Relaxed structures: SrHfP2O8

One point defect at a time was put into SrHfP2O8: O vacancy (site 1 of 3); P vacancy; O interstitial. The perfect cell has 36 atoms. Its lattice was held, and the atoms relaxed.

A neutral O vacancy (site 1 of 3) in SrHfP2O8 (C2/m), 36-atom cell, relaxed in HSE06:
35
Lattice="-8.405 0 -0.0069 3.9796 -2.6577 7.5675 -4.2025 7.9732 -0.0035" pbc="T T T"
Sr -4.303 2.717 0.012
O -6.996 2.704 0.569
O -10.809 5.312 0.681
O -2.303 -0.013 0.766
P -7.343 2.677 2.039
P -3.029 5.338 2.048
P -2.965 -0.02 2.106
O -3.88 6.629 2.224
O -3.843 1.255 2.277
O -8.091 1.356 2.327
O -3.93 4.093 2.255
O -8.058 6.697 2.295
O -8.253 3.879 2.356
O -6.144 2.721 2.969
O -2.037 5.36 3.213
O -1.958 -0.021 3.283
Hf -0.042 -0.047 3.808
Hf -4.287 2.656 3.773
Hf -8.527 5.362 3.829
O -2.399 2.629 4.467
O -6.624 5.336 4.516
O -4.917 1.251 5.1
O -4.889 -1.222 5.211
O -0.35 1.425 5.219
O -0.352 -1.458 5.255
P -5.913 0.01 5.313
O -0.502 3.942 5.382
O -4.711 4.004 5.359
P -1.299 2.624 5.535
P -5.506 5.316 5.564
O 2.109 0.08 6.806
O -1.835 2.431 6.924
O -6.017 5.481 6.965
Sr -4.379 -2.44 7.53
Sr -4.467 2.3 7.49

A neutral O vacancy (site 1 of 3) in SrHfP2O8 (C2/m), 36-atom cell, relaxed in PBEsol:
35
Lattice="-8.3376 0 0.0137 3.929 -2.6598 7.4802 -4.1688 7.9795 0.0068" pbc="T T T"
Sr -4.273 2.717 0.014
O -6.919 2.716 0.566
O -2.296 -0.009 0.73
O -10.715 5.299 0.675
P -7.311 2.68 2.036
P -3.031 5.343 2.017
P -2.968 -0.021 2.076
O -3.858 1.26 2.249
O -3.949 4.094 2.223
O -3.889 6.647 2.164
O -8.07 1.347 2.296
O -8.245 3.884 2.332
O -8.031 6.687 2.259
O -6.143 2.721 3.02
O -2.066 5.379 3.221
O -1.971 -0.027 3.278
Hf -0.047 -0.058 3.761
Hf -4.261 2.663 3.75
Hf -8.472 5.364 3.807
O -2.36 2.636 4.391
O -6.555 5.333 4.448
O -4.855 1.258 5.086
O -0.32 -1.457 5.217
O -4.822 -1.223 5.178
O -0.311 1.42 5.17
P -5.868 0.01 5.285
O -4.652 3.997 5.352
O -0.475 3.956 5.352
P -1.274 2.625 5.488
P -5.458 5.319 5.533
O 2.093 0.063 6.772
O -1.827 2.413 6.879
O -5.995 5.507 6.932
Sr -4.428 2.306 7.433
Sr -4.368 -2.413 7.455

A neutral O vacancy (site 1 of 3) in SrHfP2O8 (C2/m), 36-atom cell, relaxed in r2SCAN:
35
Lattice="-8.3169 0 0.0467 3.8896 -2.6583 7.5026 -4.1584 7.9748 0.0234" pbc="T T T"
Sr -4.228 2.704 0.036
O -6.858 2.711 0.649
O -2.35 0.008 0.749
O -10.749 5.27 0.733
P -3.061 5.332 2.047
P -2.995 -0.018 2.101
P -7.298 2.674 2.094
O -3.899 6.637 2.204
O -3.884 1.251 2.292
O -8.076 1.355 2.335
O -3.98 4.097 2.272
O -8.033 6.685 2.296
O -8.228 3.878 2.367
O -6.174 2.701 3.119
O -2.077 5.362 3.225
O -1.987 -0.026 3.281
Hf -0.059 -0.046 3.781
Hf -4.271 2.661 3.797
Hf -8.46 5.351 3.849
O -2.355 2.637 4.406
O -6.535 5.328 4.475
O -0.341 -1.45 5.241
O -4.807 -1.219 5.198
O -4.837 1.256 5.153
O -0.333 1.422 5.204
P -5.837 0.01 5.337
O -0.479 3.948 5.362
O -4.641 4.01 5.389
P -1.284 2.629 5.507
P -5.455 5.319 5.564
O 2.113 0.031 6.786
O -1.845 2.448 6.891
O -6 5.485 6.956
Sr -4.41 -2.419 7.507
Sr -4.441 2.36 7.507

A neutral O interstitial in SrHfP2O8 (C2/m), 36-atom cell, relaxed in HSE06:
37
Lattice="-8.405 0 -0.0069 3.9796 -2.6577 7.5675 -4.2025 7.9732 -0.0035" pbc="T T T"
O -10.952 5.474 0.643
O -6.747 2.545 0.654
O -2.277 0.039 0.94
P -7.315 2.711 2.033
P -3.134 5.411 2.025
O -8.146 4.01 2.188
O -3.99 4.127 2.211
P -3.117 0.054 2.273
O -3.958 1.326 2.285
O -8.264 1.505 2.31
O -4.01 6.671 2.283
O -8.202 6.79 2.302
O -6.258 2.704 3.14
O -2.079 5.382 3.143
O -2.11 0.066 3.384
Hf -0.104 0.099 3.81
Hf -4.334 2.765 3.767
Hf -8.59 5.309 3.776
O -6.628 5.361 4.248
O -6.62 0.06 4.432
O -2.407 2.735 4.375
O -0.547 -1.32 5.242
O -4.63 -1.173 5.227
O -4.709 4.152 5.204
O -4.702 1.359 5.284
O -0.493 1.47 5.34
O -0.507 3.985 5.33
P -5.622 5.39 5.39
P -5.526 0.066 5.51
P -1.399 2.718 5.535
O -6.233 5.348 6.756
O 2.352 -0.012 6.918
O -2.022 2.717 6.892
O 0.647 -2.575 7.501
Sr -4.311 -2.421 7.546
Sr -0.223 -0.129 7.527
Sr -4.491 2.983 7.517

A neutral O interstitial in SrHfP2O8 (C2/m), 36-atom cell, relaxed in PBEsol:
37
Lattice="-8.3376 0 0.0137 3.929 -2.6598 7.4802 -4.1688 7.9795 0.0068" pbc="T T T"
O -6.693 2.523 0.636
O -10.874 5.48 0.63
O -2.234 0.028 0.942
P -7.281 2.717 2.015
P -3.14 5.416 1.996
O -8.109 4.033 2.149
O -4.005 4.123 2.172
O -4.019 6.689 2.249
P -3.12 0.049 2.261
O -3.964 1.333 2.254
O -8.258 1.517 2.288
O -8.183 6.786 2.289
O -2.097 5.38 3.141
O -6.242 2.706 3.154
O -2.132 0.062 3.406
Hf -4.305 2.766 3.736
Hf -0.115 0.111 3.765
Hf -8.533 5.306 3.761
O -6.562 5.36 4.188
O -2.368 2.733 4.303
O -6.553 0.061 4.363
O -0.522 -1.308 5.2
O -4.561 -1.175 5.193
O -4.631 4.16 5.166
O -4.653 1.375 5.268
O -0.463 1.466 5.315
O -0.485 3.998 5.309
P -5.563 5.395 5.35
P -5.477 0.065 5.474
P -1.386 2.718 5.499
O -6.177 5.339 6.726
O 2.312 -0.036 6.864
O -2.036 2.715 6.853
O 0.606 -2.578 7.423
Sr -4.283 -2.409 7.48
Sr -0.233 -0.138 7.453
Sr -4.484 3.006 7.451

A neutral O interstitial in SrHfP2O8 (C2/m), 36-atom cell, relaxed in r2SCAN:
37
Lattice="-8.3169 0 0.0467 3.8896 -2.6583 7.5026 -4.1584 7.9748 0.0234" pbc="T T T"
O -6.702 2.549 0.688
O -10.881 5.499 0.7
O -2.233 0.032 1.006
P -3.159 5.414 2.029
P -7.29 2.713 2.061
O -8.122 4.018 2.206
O -4.007 4.12 2.2
P -3.129 0.055 2.305
O -3.975 1.327 2.28
O -8.246 1.507 2.332
O -4.046 6.669 2.292
O -8.178 6.794 2.332
O -6.254 2.705 3.194
O -2.117 5.382 3.163
O -2.16 0.072 3.453
Hf -0.13 0.106 3.786
Hf -4.315 2.765 3.772
Hf -8.526 5.311 3.81
O -6.551 5.365 4.226
O -2.376 2.739 4.347
O -6.542 0.064 4.408
O -0.526 -1.32 5.222
O -4.579 -1.18 5.247
O -4.651 4.152 5.212
O -4.639 1.36 5.297
O -0.473 1.468 5.332
O -0.48 3.985 5.315
P -5.565 5.394 5.391
P -5.473 0.067 5.517
P -1.38 2.719 5.521
O -6.19 5.354 6.754
O -6.024 0.004 6.913
O -2.004 2.727 6.881
O 0.641 -2.581 7.428
Sr -4.329 -2.477 7.531
Sr -0.271 -0.122 7.488
Sr -4.489 2.967 7.505
